Relaxed point defects in Hf5N2 (C2/c)

Each is one defect in a periodic cell, named by the atoms that it adds and removes. Nearby atoms may have rearranged, and its site needn't be the most stable one. Unless it was free, the lattice is the bulk crystal's, which may come from another functional.

One interstitial He atom (HeHf40N16), relaxed in r2SCAN with the lattice free:
57
Lattice="5.5742 -2.7623 5.9139 8.6259 2.761 -5.9018 -0.0011 11.0469 -0.0002" pbc="T T T"
Hf 8.256 3.261 -4.453
Hf 8.253 8.784 -4.439
Hf 9.386 5.952 -3.198
Hf 9.382 11.451 -3.183
Hf 6.3 5.155 -2.803
Hf 6.354 10.621 -2.733
Hf 10.529 3.173 -2.139
Hf 3.431 5.946 -2.129
Hf 10.536 8.703 -2.126
Hf 3.428 11.462 -2.13
N 5.414 1.374 -1.792
N 5.425 6.935 -1.776
Hf 7.485 2.157 -1.479
He 7.481 4.167 -1.483
Hf 7.484 7.794 -1.477
N 9.554 1.373 -1.166
N 2.451 4.156 -1.177
N 9.544 6.933 -1.179
N 2.442 9.679 -1.171
Hf 11.539 0.412 -0.831
Hf 4.438 3.173 -0.822
Hf 11.539 5.943 -0.823
Hf 4.435 8.705 -0.826
Hf 1.517 2.35 -0.234
Hf 8.658 5.156 -0.161
Hf 1.509 7.871 -0.228
Hf 8.615 10.617 -0.222
Hf 5.591 0.406 0.225
Hf 12.689 3.178 0.213
Hf 5.583 5.95 0.241
Hf 12.698 8.699 0.226
Hf 9.758 2.347 0.825
Hf 2.665 5.108 0.822
Hf 9.773 7.866 0.832
Hf 2.666 10.629 0.821
N 11.75 1.362 1.156
N 4.659 4.13 1.166
N 11.771 6.898 1.176
N 4.658 9.657 1.17
Hf 6.711 3.259 1.495
Hf 6.719 8.787 1.482
N 1.683 1.372 1.775
N 8.778 4.136 1.798
N 1.686 6.892 1.778
N 8.783 9.651 1.785
Hf 10.779 -0.425 2.131
Hf 3.676 2.344 2.125
Hf 10.773 5.112 2.123
Hf 3.676 7.869 2.12
Hf 7.86 0.416 2.732
Hf 7.844 5.943 2.744
Hf 4.828 -0.414 3.175
Hf 4.828 5.108 3.176
N 3.893 1.394 4.118
N 3.898 6.914 4.119
Hf 5.961 2.263 4.43
Hf 5.953 7.787 4.429
